Relaxed structures from a DFT study of Ru(acac)3 adsorbed on Al-terminated RuAl(100)

They can include metastable forms and reference structures, such as a clean host or a free molecule. Learned potentials proposed many of the starting structures, and made any amorphous part.

A slab (Al72C15H21O6Ru55), relaxed in rev-vdW-DF2 with the first 72 atoms held:
169
Lattice="12.6974 0 0 0 12.6974 0 0 0 30" pbc="T T F"
Al 0 0 6
Al 4.233 0 6
Al 8.465 0 6
Al 2.116 2.116 6
Al 6.349 2.116 6
Al 10.581 2.116 6
Al 0 4.233 6
Al 4.233 4.233 6
Al 8.465 4.233 6
Al 2.116 6.349 6
Al 6.349 6.349 6
Al 10.581 6.349 6
Al 0 8.465 6
Al 4.233 8.465 6
Al 8.465 8.465 6
Al 2.116 10.581 6
Al 6.349 10.581 6
Al 10.581 10.581 6
Ru 2.116 0 7.496
Ru 6.349 0 7.496
Ru 10.581 0 7.496
Ru 0 2.116 7.496
Ru 4.233 2.116 7.496
Ru 8.465 2.116 7.496
Ru 2.116 4.233 7.496
Ru 6.349 4.233 7.496
Ru 10.581 4.233 7.496
Ru 0 6.349 7.496
Ru 4.233 6.349 7.496
Ru 8.465 6.349 7.496
Ru 2.116 8.465 7.496
Ru 6.349 8.465 7.496
Ru 10.581 8.465 7.496
Ru 0 10.581 7.496
Ru 4.233 10.581 7.496
Ru 8.465 10.581 7.496
Al 0 0 8.993
Al 4.233 0 8.993
Al 8.465 0 8.993
Al 2.116 2.116 8.993
Al 6.349 2.116 8.993
Al 10.581 2.116 8.993
Al 0 4.233 8.993
Al 4.233 4.233 8.993
Al 8.465 4.233 8.993
Al 2.116 6.349 8.993
Al 6.349 6.349 8.993
Al 10.581 6.349 8.993
Al 0 8.465 8.993
Al 4.233 8.465 8.993
Al 8.465 8.465 8.993
Al 2.116 10.581 8.993
Al 6.349 10.581 8.993
Al 10.581 10.581 8.993
Ru 2.116 0 10.489
Ru 6.349 0 10.489
Ru 10.581 0 10.489
Ru 0 2.116 10.489
Ru 4.233 2.116 10.489
Ru 8.465 2.116 10.489
Ru 2.116 4.233 10.489
Ru 6.349 4.233 10.489
Ru 10.581 4.233 10.489
Ru 0 6.349 10.489
Ru 4.233 6.349 10.489
Ru 8.465 6.349 10.489
Ru 2.116 8.465 10.489
Ru 6.349 8.465 10.489
Ru 10.581 8.465 10.489
Ru 0 10.581 10.489
Ru 4.233 10.581 10.489
Ru 8.465 10.581 10.489
Al 2.12 2.117 11.95
Al 4.235 0.001 11.951
Al 6.354 2.123 11.963
Al 10.575 2.104 11.962
Al 0.003 4.235 11.952
Al 4.239 4.238 11.963
Al 8.46 4.217 11.96
Al 2.122 6.349 11.966
Al 6.334 6.339 11.965
Al 10.609 6.35 11.956
Al 4.224 8.462 11.955
Al 8.463 8.495 11.957
Al 12.688 8.464 11.963
Al 2.108 10.579 11.957
Al 6.358 10.59 11.961
Al 10.575 10.576 11.98
Al 8.469 12.694 11.974
Al 12.691 12.693 11.953
Ru 8.487 6.374 13.415
Ru 2.122 -0.001 13.522
Ru 6.346 0.003 13.529
Ru 0.006 2.113 13.512
Ru 4.235 2.119 13.527
Ru 2.122 4.23 13.529
Ru 6.367 4.259 13.55
Ru 10.572 4.254 13.512
Ru 12.684 6.345 13.541
Ru 10.539 8.447 13.534
Ru 2.113 8.466 13.524
Ru 6.353 8.455 13.477
Ru 4.225 10.586 13.532
Ru 12.669 10.574 13.535
Ru 8.465 2.135 13.551
Ru 4.258 6.352 13.559
Ru 8.486 10.551 13.581
Ru 10.58 12.658 13.559
Al 10.586 2.123 14.741
Al 4.236 0.004 14.78
Al 2.115 2.116 14.776
Al 6.354 2.138 14.779
Al 4.252 4.239 14.781
Al 12.683 4.231 14.76
Al 8.482 4.321 14.843
Al 2.117 6.352 14.771
Al 4.253 8.469 14.764
Al 12.668 8.454 14.761
Al 2.087 10.576 14.774
Al 6.358 10.554 14.76
Al 0.013 12.692 14.753
Al 8.461 12.69 14.776
Al 6.429 6.38 14.912
Al 10.556 6.367 14.919
Al 8.408 8.415 14.942
Al 10.57 10.489 14.983
O 10.2 6.274 16.732
O 8.066 7.982 16.712
O 10.726 10.066 16.823
H 11.072 0.033 16.853
C 7.221 6.808 16.875
C 9.282 5.289 17.077
H 10.735 3.688 17.204
C 7.936 5.576 17.184
H 5.469 7.954 17.444
H 7.318 4.776 17.607
C 11.448 10.77 17.708
C 9.896 4.112 17.782
C 6.092 7.135 17.845
Ru 9.847 8.152 17.834
C 11.128 12.226 17.832
H 9.159 3.317 17.972
H 5.438 6.262 18.003
H 10.118 12.306 18.273
H 11.845 0.052 18.477
H 1.842 8.035 18.499
C 12.416 10.207 18.506
H 10.3 4.465 18.746
O 11.63 7.973 18.722
H 6.484 7.466 18.823
C 12.574 8.823 18.817
O 9.201 9.746 18.866
H 0.376 10.897 19.039
O 9.238 6.843 19.201
C 1.189 8.315 19.345
H 7.594 11.542 19.815
H 1.719 9.087 19.921
H 1.033 7.423 19.964
C 8.62 9.667 20.007
C 8.729 7.185 20.332
C 8.18 10.996 20.57
C 8.403 8.487 20.738
H 7.733 5.331 20.757
H 9.062 11.612 20.807
C 8.444 6.017 21.243
H 9.37 5.45 21.424
H 7.578 10.88 21.479
H 7.932 8.592 21.715
H 8.027 6.338 22.205

A slab (Al72C15H21O6Ru55), relaxed in rev-vdW-DF2 with the first 72 atoms held:
169
Lattice="12.6974 0 0 0 12.6974 0 0 0 30" pbc="T T F"
Al 0 0 6
Al 4.233 0 6
Al 8.465 0 6
Al 2.116 2.116 6
Al 6.349 2.116 6
Al 10.581 2.116 6
Al 0 4.233 6
Al 4.233 4.233 6
Al 8.465 4.233 6
Al 2.116 6.349 6
Al 6.349 6.349 6
Al 10.581 6.349 6
Al 0 8.465 6
Al 4.233 8.465 6
Al 8.465 8.465 6
Al 2.116 10.581 6
Al 6.349 10.581 6
Al 10.581 10.581 6
Ru 2.116 0 7.496
Ru 6.349 0 7.496
Ru 10.581 0 7.496
Ru 0 2.116 7.496
Ru 4.233 2.116 7.496
Ru 8.465 2.116 7.496
Ru 2.116 4.233 7.496
Ru 6.349 4.233 7.496
Ru 10.581 4.233 7.496
Ru 0 6.349 7.496
Ru 4.233 6.349 7.496
Ru 8.465 6.349 7.496
Ru 2.116 8.465 7.496
Ru 6.349 8.465 7.496
Ru 10.581 8.465 7.496
Ru 0 10.581 7.496
Ru 4.233 10.581 7.496
Ru 8.465 10.581 7.496
Al 0 0 8.993
Al 4.233 0 8.993
Al 8.465 0 8.993
Al 2.116 2.116 8.993
Al 6.349 2.116 8.993
Al 10.581 2.116 8.993
Al 0 4.233 8.993
Al 4.233 4.233 8.993
Al 8.465 4.233 8.993
Al 2.116 6.349 8.993
Al 6.349 6.349 8.993
Al 10.581 6.349 8.993
Al 0 8.465 8.993
Al 4.233 8.465 8.993
Al 8.465 8.465 8.993
Al 2.116 10.581 8.993
Al 6.349 10.581 8.993
Al 10.581 10.581 8.993
Ru 2.116 0 10.489
Ru 6.349 0 10.489
Ru 10.581 0 10.489
Ru 0 2.116 10.489
Ru 4.233 2.116 10.489
Ru 8.465 2.116 10.489
Ru 2.116 4.233 10.489
Ru 6.349 4.233 10.489
Ru 10.581 4.233 10.489
Ru 0 6.349 10.489
Ru 4.233 6.349 10.489
Ru 8.465 6.349 10.489
Ru 2.116 8.465 10.489
Ru 6.349 8.465 10.489
Ru 10.581 8.465 10.489
Ru 0 10.581 10.489
Ru 4.233 10.581 10.489
Ru 8.465 10.581 10.489
Al 2.117 6.352 11.95
Al 8.461 8.454 11.95
Al 4.215 0 11.962
Al 8.494 0.003 11.958
Al 12.696 0.004 11.977
Al 2.109 2.11 11.968
Al 6.351 2.146 11.963
Al 10.577 2.11 11.981
Al 4.237 4.23 11.957
Al 8.46 4.221 11.964
Al 12.694 4.224 11.951
Al 10.581 6.341 11.953
Al 6.346 6.35 11.964
Al 0.002 8.468 11.951
Al 4.237 8.469 11.96
Al 2.12 10.587 11.963
Al 6.335 10.567 11.962
Al 10.593 10.592 11.959
Ru 6.37 0.023 13.414
Ru 4.261 2.107 13.538
Ru 8.453 2.077 13.547
Ru 2.117 4.236 13.51
Ru 6.348 4.216 13.55
Ru 10.572 4.207 13.525
Ru 8.463 6.346 13.517
Ru 0.001 6.352 13.523
Ru 4.23 6.352 13.529
Ru 2.118 8.467 13.525
Ru 10.585 8.463 13.523
Ru 0.003 10.581 13.537
Ru 4.253 10.599 13.541
Ru 8.453 10.582 13.462
Ru 2.135 0.001 13.554
Ru 10.555 0.02 13.573
Ru 12.659 2.112 13.568
Ru 6.35 8.486 13.551
Al 12.693 4.238 14.742
Al 4.322 0.01 14.843
Al 12.69 -0.001 14.79
Al 2.117 2.121 14.757
Al 4.232 4.223 14.768
Al 8.463 4.209 14.769
Al 2.115 6.347 14.776
Al 10.573 6.327 14.756
Al 6.351 6.35 14.771
Al 0.001 8.465 14.778
Al 4.238 8.484 14.776
Al 8.467 8.487 14.757
Al 2.138 10.585 14.78
Al 10.548 10.592 14.756
Al 6.389 2.088 14.945
Al 6.368 10.647 14.902
Al 8.415 12.633 14.923
Al 10.499 2.114 14.987
O 7.965 12.205 16.653
O 6.392 1.74 16.785
O 10.216 2.123 16.85
C 6.762 11.409 16.841
H 12.59 3.856 17.003
C 5.38 0.863 17.146
H 3.816 2.355 17.223
C 5.571 12.197 17.181
H 10.988 4.544 17.413
H 7.855 9.639 17.456
H 4.747 11.62 17.615
C 11.741 3.807 17.724
Ru 8.293 1.2 17.84
C 4.223 1.529 17.832
C 11.138 2.438 17.772
C 7.052 10.293 17.839
H 6.159 9.667 18.002
H 3.412 0.819 18.052
C 11.548 1.561 18.745
H 12.157 4.089 18.7
H 4.581 1.972 18.779
O 8.49 2.985 18.755
H 7.381 10.706 18.807
O 9.634 0.174 18.871
C 10.87 0.366 19.111
O 7.042 0.461 19.199
H 12.086 11.3 19.181
H 12.413 1.846 19.347
H 7.701 5.417 19.51
C 7.865 3.303 19.829
C 11.577 11.985 19.881
C 6.718 1.108 20.267
C 8.077 4.725 20.28
H 9.154 4.925 20.395
H 10.857 11.4 20.467
H 12.347 12.406 20.543
C 7.043 2.437 20.575
H 4.998 12.593 20.699
C 5.88 0.296 21.223
H 7.569 4.94 21.228
H 6.63 2.834 21.502
H 6.46 12.129 21.582
H 5.55 0.886 22.086

A slab (Al72C15H21O6Ru55), relaxed in rev-vdW-DF2 with the first 72 atoms held:
169
Lattice="12.6974 0 0 0 12.6974 0 0 0 30" pbc="T T F"
Al 0 0 6
Al 4.233 0 6
Al 8.465 0 6
Al 2.116 2.116 6
Al 6.349 2.116 6
Al 10.581 2.116 6
Al 0 4.233 6
Al 4.233 4.233 6
Al 8.465 4.233 6
Al 2.116 6.349 6
Al 6.349 6.349 6
Al 10.581 6.349 6
Al 0 8.465 6
Al 4.233 8.465 6
Al 8.465 8.465 6
Al 2.116 10.581 6
Al 6.349 10.581 6
Al 10.581 10.581 6
Ru 2.116 0 7.496
Ru 6.349 0 7.496
Ru 10.581 0 7.496
Ru 0 2.116 7.496
Ru 4.233 2.116 7.496
Ru 8.465 2.116 7.496
Ru 2.116 4.233 7.496
Ru 6.349 4.233 7.496
Ru 10.581 4.233 7.496
Ru 0 6.349 7.496
Ru 4.233 6.349 7.496
Ru 8.465 6.349 7.496
Ru 2.116 8.465 7.496
Ru 6.349 8.465 7.496
Ru 10.581 8.465 7.496
Ru 0 10.581 7.496
Ru 4.233 10.581 7.496
Ru 8.465 10.581 7.496
Al 0 0 8.993
Al 4.233 0 8.993
Al 8.465 0 8.993
Al 2.116 2.116 8.993
Al 6.349 2.116 8.993
Al 10.581 2.116 8.993
Al 0 4.233 8.993
Al 4.233 4.233 8.993
Al 8.465 4.233 8.993
Al 2.116 6.349 8.993
Al 6.349 6.349 8.993
Al 10.581 6.349 8.993
Al 0 8.465 8.993
Al 4.233 8.465 8.993
Al 8.465 8.465 8.993
Al 2.116 10.581 8.993
Al 6.349 10.581 8.993
Al 10.581 10.581 8.993
Ru 2.116 0 10.489
Ru 6.349 0 10.489
Ru 10.581 0 10.489
Ru 0 2.116 10.489
Ru 4.233 2.116 10.489
Ru 8.465 2.116 10.489
Ru 2.116 4.233 10.489
Ru 6.349 4.233 10.489
Ru 10.581 4.233 10.489
Ru 0 6.349 10.489
Ru 4.233 6.349 10.489
Ru 8.465 6.349 10.489
Ru 2.116 8.465 10.489
Ru 6.349 8.465 10.489
Ru 10.581 8.465 10.489
Ru 0 10.581 10.489
Ru 4.233 10.581 10.489
Ru 8.465 10.581 10.489
Al 8.457 -0.001 11.947
Al 10.582 2.121 11.947
Al 12.696 4.226 11.947
Al 2.124 6.353 11.947
Al 12.695 8.469 11.95
Al 10.586 10.577 11.948
Al 0.011 -0.001 11.953
Al 2.118 2.103 11.959
Al 6.346 2.123 11.967
Al 4.239 4.231 11.958
Al 8.457 4.241 11.962
Al 10.566 6.348 11.956
Al 6.356 6.352 11.979
Al 4.233 8.476 11.974
Al 8.458 8.457 11.968
Al 2.132 10.589 11.977
Al 6.337 10.581 11.981
Al 4.229 12.686 11.971
Ru 10.584 0.007 13.498
Ru 0.001 2.116 13.531
Ru 4.232 2.116 13.532
Ru 8.466 2.126 13.52
Ru 2.116 4.223 13.516
Ru 10.578 4.229 13.524
Ru 12.691 6.338 13.499
Ru 4.262 6.367 13.514
Ru 8.436 6.364 13.547
Ru 2.129 8.487 13.507
Ru 6.34 8.475 13.52
Ru 10.556 8.459 13.522
Ru 0.026 10.585 13.532
Ru 8.45 10.56 13.505
Ru 6.346 12.677 13.537
Ru 6.345 4.271 13.564
Ru 4.244 10.555 13.587
Ru 2.121 12.674 13.554
Al 2.135 6.361 14.699
Al 12.693 8.457 14.717
Al 10.58 10.579 14.715
Al 8.464 12.687 14.725
Al 2.119 2.104 14.775
Al 6.35 2.12 14.766
Al 10.578 2.11 14.775
Al 0 4.239 14.771
Al 4.228 4.26 14.776
Al 8.461 4.252 14.781
Al 10.566 6.352 14.763
Al 4.245 12.679 14.788
Al 12.69 12.692 14.774
Al 4.247 8.44 14.934
Al 8.433 8.456 14.902
Al 6.337 6.419 15.025
Al 2.132 10.56 14.951
Al 6.374 10.551 14.967
O 6.187 6.708 16.755
O 3.847 8.483 16.794
O 6.877 10.38 16.801
H 9.237 11.541 17.014
H 1.985 6.77 17.113
C 2.612 8.846 17.126
C 8.03 9.734 17.117
C 7.996 8.362 17.23
C 2.184 10.205 17.245
H 0.633 7.947 17.337
H 1.11 10.302 17.45
H 10.14 10.048 17.473
C 1.696 7.742 17.552
C 6.662 7.691 17.642
H 8.927 7.871 17.558
C 9.18 10.584 17.553
H 1.254 12.643 17.69
C 2.963 11.288 17.824
H 2.85 0.742 17.874
Ru 5.386 9.364 17.94
O 4.176 11.2 18.132
C 2.241 12.571 18.168
H 1.806 7.624 18.645
H 9.007 10.82 18.618
H 7.666 6.168 18.829
C 6.93 6.984 18.976
H 5.994 6.534 19.338
O 4.158 8.517 19.284
O 6.588 10.119 19.346
H 2.114 12.618 19.262
H 7.314 7.671 19.743
C 4.245 8.708 20.553
C 6.328 10.102 20.605
H 3.08 6.986 21.093
H 2.177 8.514 21.114
H 7.421 11.883 21.091
C 5.239 9.452 21.207
C 3.148 8.053 21.356
H 8.317 10.378 21.371
C 7.325 10.849 21.455
H 5.165 9.523 22.291
H 3.317 8.144 22.435
H 7.034 10.866 22.512

A slab (Al72C15H21O6Ru55), relaxed in rev-vdW-DF2 with the first 72 atoms held:
169
Lattice="12.6974 0 0 0 12.6974 0 0 0 30" pbc="T T F"
Al 0 0 6
Al 4.233 0 6
Al 8.465 0 6
Al 2.116 2.116 6
Al 6.349 2.116 6
Al 10.581 2.116 6
Al 0 4.233 6
Al 4.233 4.233 6
Al 8.465 4.233 6
Al 2.116 6.349 6
Al 6.349 6.349 6
Al 10.581 6.349 6
Al 0 8.465 6
Al 4.233 8.465 6
Al 8.465 8.465 6
Al 2.116 10.581 6
Al 6.349 10.581 6
Al 10.581 10.581 6
Ru 2.116 0 7.496
Ru 6.349 0 7.496
Ru 10.581 0 7.496
Ru 0 2.116 7.496
Ru 4.233 2.116 7.496
Ru 8.465 2.116 7.496
Ru 2.116 4.233 7.496
Ru 6.349 4.233 7.496
Ru 10.581 4.233 7.496
Ru 0 6.349 7.496
Ru 4.233 6.349 7.496
Ru 8.465 6.349 7.496
Ru 2.116 8.465 7.496
Ru 6.349 8.465 7.496
Ru 10.581 8.465 7.496
Ru 0 10.581 7.496
Ru 4.233 10.581 7.496
Ru 8.465 10.581 7.496
Al 0 0 8.993
Al 4.233 0 8.993
Al 8.465 0 8.993
Al 2.116 2.116 8.993
Al 6.349 2.116 8.993
Al 10.581 2.116 8.993
Al 0 4.233 8.993
Al 4.233 4.233 8.993
Al 8.465 4.233 8.993
Al 2.116 6.349 8.993
Al 6.349 6.349 8.993
Al 10.581 6.349 8.993
Al 0 8.465 8.993
Al 4.233 8.465 8.993
Al 8.465 8.465 8.993
Al 2.116 10.581 8.993
Al 6.349 10.581 8.993
Al 10.581 10.581 8.993
Ru 2.116 0 10.489
Ru 6.349 0 10.489
Ru 10.581 0 10.489
Ru 0 2.116 10.489
Ru 4.233 2.116 10.489
Ru 8.465 2.116 10.489
Ru 2.116 4.233 10.489
Ru 6.349 4.233 10.489
Ru 10.581 4.233 10.489
Ru 0 6.349 10.489
Ru 4.233 6.349 10.489
Ru 8.465 6.349 10.489
Ru 2.116 8.465 10.489
Ru 6.349 8.465 10.489
Ru 10.581 8.465 10.489
Ru 0 10.581 10.489
Ru 4.233 10.581 10.489
Ru 8.465 10.581 10.489
Al 10.57 2.12 11.95
Al 8.468 8.464 11.95
Al 4.226 0.004 11.981
Al 8.457 0 11.953
Al 2.12 2.087 11.957
Al 6.337 2.121 11.964
Al 4.262 4.23 11.963
Al 8.466 4.235 11.964
Al 12.683 4.246 11.962
Al 6.346 6.344 11.957
Al 10.585 6.344 11.96
Al 2.116 6.367 11.962
Al 0.006 8.461 11.963
Al 4.226 8.472 11.969
Al 2.12 10.582 11.976
Al 6.34 10.585 11.951
Al 10.584 10.58 11.951
Al 0.011 12.686 11.958
Ru 2.139 4.211 13.414
Ru 6.322 0.009 13.525
Ru 0 2.129 13.461
Ru 4.193 2.128 13.546
Ru 8.462 2.118 13.517
Ru 0.018 6.329 13.541
Ru 4.223 6.319 13.54
Ru 8.468 6.351 13.529
Ru 6.352 8.464 13.511
Ru 10.583 8.463 13.525
Ru -0.001 10.578 13.537
Ru 8.468 10.58 13.524
Ru 10.578 12.693 13.523
Ru 2.135 0.025 13.572
Ru 6.332 4.233 13.55
Ru 10.602 4.231 13.551
Ru 2.117 8.446 13.554
Ru 4.228 10.619 13.568
Al 6.354 10.585 14.743
Al 0.011 0.033 14.756
Al 8.443 0.008 14.757
Al 6.325 2.118 14.769
Al 10.603 2.114 14.757
Al 8.466 4.229 14.77
Al 2.126 6.259 14.844
Al 6.339 6.349 14.768
Al 10.6 6.343 14.776
Al 0.004 8.443 14.781
Al 4.237 8.464 14.757
Al 8.463 8.466 14.776
Al 2.115 10.589 14.791
Al 10.581 10.58 14.778
Al 2.052 2.165 14.92
Al 0.066 4.213 14.902
Al 4.204 4.191 14.947
Al 4.229 0.083 14.986
O 1.621 2.614 16.65
O 4.233 0.366 16.85
C 0.826 3.818 16.838
O 3.855 4.181 16.787
H 5.944 10.672 17
C 2.98 5.195 17.149
C 1.616 5.007 17.181
H 4.476 6.755 17.231
H 11.75 2.726 17.449
H 6.642 12.267 17.421
H 1.04 5.832 17.616
C 5.898 11.518 17.724
Ru 3.306 2.279 17.845
C 12.406 3.528 17.835
C 3.648 6.349 17.838
C 4.532 12.129 17.767
H 11.781 4.422 17.999
H 2.939 7.161 18.059
H 6.171 11.095 18.7
C 3.643 11.714 18.726
O 5.08 2.067 18.778
H 0.119 3.196 18.803
H 4.089 5.988 18.785
O 2.269 0.939 18.864
H 0.677 11.193 19.13
C 2.45 12.397 19.09
O 2.563 3.532 19.199
H 3.916 10.84 19.32
H 7.509 2.79 19.576
C 1.359 11.688 19.842
C 5.386 2.679 19.863
C 6.797 2.442 20.34
C 3.198 3.848 20.276
H 0.775 12.406 20.432
H 6.969 1.363 20.474
H 1.769 10.907 20.499
C 4.519 3.506 20.602
H 2 5.58 20.696
C 2.381 4.692 21.223
H 7.008 2.958 21.284
H 4.907 3.91 21.536
H 1.505 4.121 21.566
H 2.963 5.012 22.096
